Relaxed structures: NbWS3Se

One point defect at a time was put into NbWS3Se: Se vacancy; Nb vacancy; W vacancy. The perfect cell has 36 atoms. Its lattice was held, and the atoms relaxed.

A neutral Se vacancy in NbWS3Se (Pm), 36-atom cell, relaxed in r2SCAN+D3(BJ):
35
Lattice="5.7056 6.58 -0.0011 1.9062 -6.58 -6.1549 -3.7994 6.58 -6.1538" pbc="T T T"
S 0.077 0.007 -10.837
S 0.054 3.264 -10.824
S 2.857 4.906 -10.755
Se 3.859 -0.004 -7.816
Se -1.848 3.247 -7.845
Se 3.869 3.329 -7.847
S 0.918 -1.594 -7.703
S 0.935 1.649 -7.681
S 0.963 4.933 -7.734
S 0.967 8.218 -7.738
Nb 1.895 -3.275 -6.169
W 4.815 -1.674 -6.154
W 4.811 1.655 -6.156
W -0.894 4.93 -6.176
Nb 1.754 6.576 -6.155
W -0.874 8.235 -6.179
Nb 1.894 13.131 -6.157
Nb 1.86 0.014 -6.124
W -0.798 1.817 -6.077
Nb 1.954 3.33 -6.147
W 4.914 4.783 -6.085
Nb 1.921 9.831 -6.146
S 3.875 6.589 -5.107
S 3.879 -0.01 -4.678
S 6.668 1.628 -4.612
S 3.882 3.25 -4.591
S -1.835 3.357 -4.604
S 0.927 4.955 -4.576
S 0.925 8.21 -4.573
S 0.987 -1.681 -4.533
S 0.994 1.718 -4.544
Se 1.956 0 -1.69
Se 1.945 3.289 -1.694
S 4.753 4.904 -1.545
S 4.751 8.213 -1.545

A neutral Se vacancy in NbWS3Se (Pm), 36-atom cell, relaxed in rVV10:
35
Lattice="5.7832 6.6718 -0.0013 1.9324 -6.6718 -6.2043 -3.8508 6.6718 -6.2029" pbc="T T T"
S 0.076 0.003 -10.909
S 0.052 3.309 -10.898
S 2.899 4.978 -10.829
Se 3.914 -0.001 -7.902
Se -1.876 3.282 -7.928
Se 3.918 3.387 -7.933
S 0.934 -1.614 -7.778
S 0.95 1.669 -7.757
S 0.98 5.003 -7.806
S 0.984 8.329 -7.807
Nb 1.923 -3.323 -6.219
W 4.882 -1.698 -6.201
Nb 1.887 0.015 -6.177
W 4.876 1.682 -6.204
Nb 1.978 3.375 -6.197
W -0.904 4.995 -6.223
Nb 1.769 6.666 -6.195
W -0.889 8.349 -6.225
Nb 1.945 9.966 -6.192
Nb 1.922 13.32 -6.202
W -0.802 1.84 -6.124
W 4.986 4.852 -6.134
S 3.923 6.681 -5.143
S 3.931 -0.007 -4.705
S 1.007 -1.701 -4.559
S 1.014 1.736 -4.567
S 6.759 1.653 -4.635
S 3.929 3.301 -4.618
S -1.865 3.4 -4.628
S 0.94 5.018 -4.596
S 0.936 8.328 -4.593
Se 1.98 -0.005 -1.724
Se 1.971 3.335 -1.728
S 4.821 4.974 -1.563
S 4.816 8.329 -1.567

A neutral Nb vacancy in NbWS3Se (Pm), 36-atom cell, relaxed in r2SCAN+D3(BJ):
35
Lattice="5.7056 6.58 -0.0011 1.9062 -6.58 -6.1549 -3.7994 6.58 -6.1538" pbc="T T T"
S 0.107 -0.015 -10.856
S 0.015 3.219 -10.844
S 2.797 4.862 -10.679
Se 3.883 6.601 -7.853
Se 3.923 -0.021 -7.771
Se -1.85 3.333 -7.832
Se 3.858 3.312 -7.842
S 0.99 -1.63 -7.71
S 0.969 1.649 -7.735
S 0.971 4.949 -7.74
S 0.972 8.224 -7.723
Nb 1.781 -3.401 -6.178
Nb 1.877 0.03 -6.154
W -0.854 1.657 -6.17
Nb 1.88 3.308 -6.173
W -0.827 4.945 -6.155
W 4.842 4.956 -6.175
Nb 1.91 6.586 -6.168
W -0.834 8.193 -6.15
Nb 1.842 9.918 -6.17
W 4.931 -1.736 -6.12
W 4.89 1.725 -6.128
S 3.904 -0.019 -4.679
S -1.841 3.329 -4.687
S 3.84 3.329 -4.686
S 3.885 6.599 -4.689
S 0.977 -1.644 -4.615
S 0.96 1.66 -4.59
S 0.991 4.945 -4.585
S 0.991 8.221 -4.592
S 6.579 1.682 -4.528
Se 1.936 3.234 -1.657
Se 1.916 -0.007 -1.603
S 4.698 4.873 -1.611
S 4.681 8.286 -1.648

A neutral Nb vacancy in NbWS3Se (Pm), 36-atom cell, relaxed in rVV10:
35
Lattice="5.7832 6.6718 -0.0013 1.9324 -6.6718 -6.2043 -3.8508 6.6718 -6.2029" pbc="T T T"
S 0.086 -0.019 -10.953
S 0.009 3.256 -10.913
S 2.844 4.943 -10.775
Se 3.922 3.349 -7.923
Se -1.872 3.37 -7.926
Se 3.932 6.687 -7.94
S 1.001 -1.647 -7.789
Se 3.975 -0.014 -7.841
S 0.99 1.667 -7.801
S 0.991 5.016 -7.814
S 0.982 8.334 -7.801
Nb 1.826 -3.415 -6.237
Nb 1.903 0.018 -6.196
W -0.867 1.679 -6.221
Nb 1.907 3.355 -6.221
W -0.844 5.008 -6.212
W 4.917 5.026 -6.221
Nb 1.935 6.682 -6.22
W -0.854 8.31 -6.2
Nb 1.879 10.043 -6.23
W 4.964 -1.749 -6.142
W 4.954 1.739 -6.149
S 3.941 -0.013 -4.683
S -1.866 3.371 -4.719
S 3.886 3.379 -4.706
S 3.932 6.691 -4.718
S 0.986 -1.674 -4.628
S 0.975 1.683 -4.618
S 6.686 1.689 -4.574
S 1 5.017 -4.616
S 0.998 8.339 -4.618
Se 1.978 3.294 -1.698
Se 1.927 -0.007 -1.638
S 4.778 4.953 -1.6
S 4.77 8.395 -1.641

A neutral W vacancy in NbWS3Se (Pm), 36-atom cell, relaxed in r2SCAN+D3(BJ):
35
Lattice="5.7056 6.58 -0.0011 1.9062 -6.58 -6.1549 -3.7994 6.58 -6.1538" pbc="T T T"
S 0.052 0.061 -10.809
S 0.074 3.299 -10.831
S 2.877 4.967 -10.746
Se 3.868 3.302 -7.859
Se 3.879 -0.021 -7.841
S 1.051 1.639 -7.769
Se -1.866 3.268 -7.775
Se 3.824 6.58 -7.776
S 0.927 -1.601 -7.668
S 0.896 4.878 -7.684
S 0.969 8.216 -7.724
Nb 1.895 -3.299 -6.162
W 4.862 -1.653 -6.169
W 4.828 1.648 -6.176
Nb 1.845 6.549 -6.157
W -0.889 8.235 -6.173
Nb 1.858 9.902 -6.166
Nb 1.913 0.1 -6.127
Nb 1.899 3.184 -6.145
W 4.797 4.88 -6.12
W -0.939 5.004 -6.132
S -1.834 3.314 -4.765
S 3.909 -0.03 -4.682
S 3.875 3.253 -4.657
S 3.849 6.522 -4.735
S 0.948 -1.624 -4.598
S 6.657 1.652 -4.607
S 0.904 4.879 -4.6
S 0.971 8.223 -4.604
S 1.115 1.632 -4.487
Se 1.957 0.025 -1.717
Se 1.954 3.3 -1.693
S -0.953 1.663 -1.575
S 4.758 4.953 -1.587
Nb -0.004 0.028 -0.02

A neutral W vacancy in NbWS3Se (Pm), 36-atom cell, relaxed in rVV10:
35
Lattice="5.7832 6.6718 -0.0013 1.9324 -6.6718 -6.2043 -3.8508 6.6718 -6.2029" pbc="T T T"
S 0.053 0.06 -10.887
S 0.073 3.343 -10.904
S 2.915 5.036 -10.82
Se 3.93 -0.019 -7.928
Se -1.887 3.314 -7.865
Se 3.921 3.347 -7.943
Se 3.885 6.676 -7.861
S 1.057 1.663 -7.831
S 0.914 4.955 -7.755
S 0.989 8.331 -7.79
S 0.94 -1.628 -7.739
Nb 1.926 -3.338 -6.211
W 4.921 -1.677 -6.215
Nb 1.937 0.085 -6.175
W 4.9 1.669 -6.224
Nb 1.92 3.24 -6.196
W 4.862 4.953 -6.164
W -0.948 5.066 -6.177
Nb 1.88 6.642 -6.201
W -0.896 8.352 -6.218
Nb 1.892 10.037 -6.21
S -1.863 3.364 -4.78
S 3.9 6.615 -4.754
S 3.956 -0.026 -4.707
S 3.923 3.295 -4.684
S 0.962 -1.652 -4.619
S 6.754 1.675 -4.635
S 0.92 4.95 -4.624
S 0.988 8.338 -4.626
S 1.098 1.654 -4.538
Se 1.984 0.025 -1.748
Se 1.98 3.343 -1.729
S -0.961 1.686 -1.595
S 4.823 5.019 -1.604
Nb -0.006 0.024 -0.019
